Relaxed structures from a DFT study of the coincidence interface of Ru(0001) with N-terminated WC-type TaN(0001)

They can include metastable forms and reference structures, such as a clean host or a free molecule. Learned potentials proposed many of the starting structures, and made any amorphous part.

A slab (N52Ru96Ta39, net moment 7.3 μB), relaxed in r2SCAN with the first 42 atoms held:
187
Lattice="10.8172 0 0 -5.4086 9.368 0 0 0 33.3413" pbc="T T F"
Ta 4.585 0.253 15.331
Ta 7.494 0.953 15.338
Ta -0.411 1.66 15.331
Ta 5.382 3.135 15.343
Ta 8.305 3.827 15.32
Ta 0.411 4.533 15.343
Ta 3.305 5.283 15.331
Ta 6.232 6.02 15.32
Ta -1.65 6.718 15.32
Ta 1.244 7.453 15.338
Ta 4.149 8.159 15.338
Ta -3.723 8.896 15.343
Ta 2.493 2.399 15.371
N -2.916 5.522 16.421
N 7.065 2.661 16.475
N -0.888 3.342 16.467
N 5 4.856 16.467
N -0.02 6.228 16.475
N 5.842 7.676 16.475
N -2.042 8.367 16.467
N 9.163 0.466 16.577
N 1.215 1.149 16.582
N 4.214 1.917 16.582
N 2.049 4.13 16.582
N 2.893 6.957 16.577
N 0.831 9.142 16.577
Ru 2.391 0.807 18.321
Ru 5.18 0.778 18.254
Ru 7.927 0.834 18.314
Ru -0.255 0.882 18.254
Ru 3.923 3.107 18.321
Ru 1.165 3.283 18.321
Ru 2.553 5.537 18.254
Ru 3.829 7.843 18.314
Ru 1.131 7.888 18.314
Ru 6.61 3.129 18.361
Ru -1.509 3.239 18.369
Ru 5.221 5.445 18.369
Ru -2.916 5.522 18.404
Ru -0.198 5.599 18.361
Ru -4.342 7.836 18.361
Ru -1.642 7.881 18.369
Ru 7.026 3.059 6.468
Ru -0.844 3.534 6.539
Ru 1.641 3.716 6.482
Ru 2.804 5.782 6.528
Ru -0.213 6.119 6.541
Ru -4.127 7.936 6.454
Ru -1.728 8.135 6.514
Ru 8.235 0.996 6.554
Ru -2.76 5.379 6.556
Ru 5.386 5.73 6.574
Ru 5.197 0.661 6.838
Ru 0.029 0.995 6.803
Ru 4.653 3.289 6.815
Ru 1.559 8.055 6.808
Ru 2.643 1.543 6.856
Ru 4.218 8.052 6.899
N 2.881 7.007 8.226
N 9.206 0.502 8.264
N 1.276 1.149 8.327
N 4.154 1.893 8.298
N 4.948 4.799 8.3
N 5.872 7.7 8.317
N 0.838 9.141 8.33
N 7.081 2.708 8.4
N -0.848 3.391 8.433
N 1.991 4.041 8.395
N -2.889 5.507 8.432
N -0.043 6.204 8.437
N -2.052 8.365 8.428
Ta 7.494 0.976 9.524
Ta 3.297 5.272 9.515
Ta 6.22 6.003 9.527
Ta 4.58 0.229 9.589
Ta -0.404 1.683 9.566
Ta 2.492 2.399 9.583
Ta 5.399 3.127 9.565
Ta 8.314 3.832 9.59
Ta 0.418 4.555 9.602
Ta -1.671 6.726 9.597
Ta 1.236 7.442 9.566
Ta 4.161 8.173 9.568
Ta -3.733 8.88 9.571
N 9.152 0.477 11.015
N 1.251 1.197 11.048
N 4.158 1.921 11.039
N 7.053 2.636 11.034
N 2.084 4.068 11.045
N 4.973 4.805 11.015
N -2.93 5.528 11.045
N 2.904 6.965 11.011
N 5.817 7.683 11.022
N 0.836 9.129 11.034
N -0.834 3.341 11.056
N 0.012 6.251 11.057
N -2.068 8.416 11.056
Ta 7.486 0.957 12.44
Ta 5.4 3.123 12.447
Ta 8.313 3.837 12.446
Ta 3.322 5.282 12.435
Ta 6.23 6.005 12.43
Ta 4.155 8.163 12.444
Ta 4.578 0.243 12.457
Ta -0.416 1.673 12.451
Ta 2.495 2.399 12.467
Ta 0.415 4.556 12.461
Ta -1.665 6.726 12.451
Ta 1.248 7.446 12.45
Ta -3.744 8.887 12.45
N 7.068 2.634 13.843
N -0.833 3.342 13.845
N 4.971 4.81 13.835
N -2.922 5.522 13.825
N 0.001 6.245 13.849
N 5.816 7.685 13.841
N -2.072 8.416 13.845
N 9.152 0.467 13.862
N 1.255 1.194 13.87
N 4.156 1.931 13.872
N 2.073 4.075 13.869
N 2.902 6.962 13.862
N 0.838 9.134 13.864
Ru 1.139 1.634 20.389
Ru 3.832 1.609 20.389
Ru 6.531 1.602 20.398
Ru 9.25 1.62 20.392
Ru -0.198 3.957 20.425
Ru 2.507 3.953 20.389
Ru 5.188 3.95 20.425
Ru 7.896 3.959 20.438
Ru -1.559 6.298 20.438
Ru 1.164 6.295 20.398
Ru 3.848 6.305 20.392
Ru 6.551 6.308 20.438
Ru -0.211 8.64 20.392
Ru 2.493 8.644 20.375
Ru -2.92 8.657 20.425
Ru 5.192 8.668 20.398
Ru -0.214 0.849 22.543
Ru 5.188 0.829 22.543
Ru 7.899 0.84 22.532
Ru 2.505 5.518 22.543
Ru 1.14 7.86 22.532
Ru 3.848 7.864 22.532
Ru 2.483 0.841 22.569
Ru -1.563 3.187 22.561
Ru 1.148 3.186 22.569
Ru 3.847 3.17 22.57
Ru 6.553 3.174 22.562
Ru -2.916 5.522 22.576
Ru -0.209 5.528 22.562
Ru 5.204 5.518 22.561
Ru -4.275 7.863 22.562
Ru -1.57 7.86 22.561
Ru 1.139 1.618 24.705
Ru 3.846 1.616 24.705
Ru 6.549 1.614 24.7
Ru 9.252 1.616 24.697
Ru -0.21 3.961 24.701
Ru 2.494 3.962 24.705
Ru 5.197 3.958 24.701
Ru 7.901 3.958 24.708
Ru -1.562 6.303 24.708
Ru 1.145 6.304 24.7
Ru 3.844 6.304 24.697
Ru 6.547 6.303 24.708
Ru -2.918 8.645 24.701
Ru -0.209 8.644 24.697
Ru 2.493 8.644 24.687
Ru 5.193 8.647 24.7
Ru -0.213 0.839 26.744
Ru 5.196 0.835 26.744
Ru 7.902 0.839 26.741
Ru -1.563 3.179 26.75
Ru 2.495 5.522 26.744
Ru 5.196 5.522 26.749
Ru -1.563 7.864 26.75
Ru 1.139 7.863 26.741
Ru 3.846 7.862 26.741
Ru 2.492 0.843 26.751
Ru 1.146 3.178 26.751
Ru 3.841 3.176 26.751
Ru 6.549 3.173 26.75
Ru -2.916 5.522 26.754
Ru -0.206 5.525 26.75
Ru -4.274 7.867 26.75
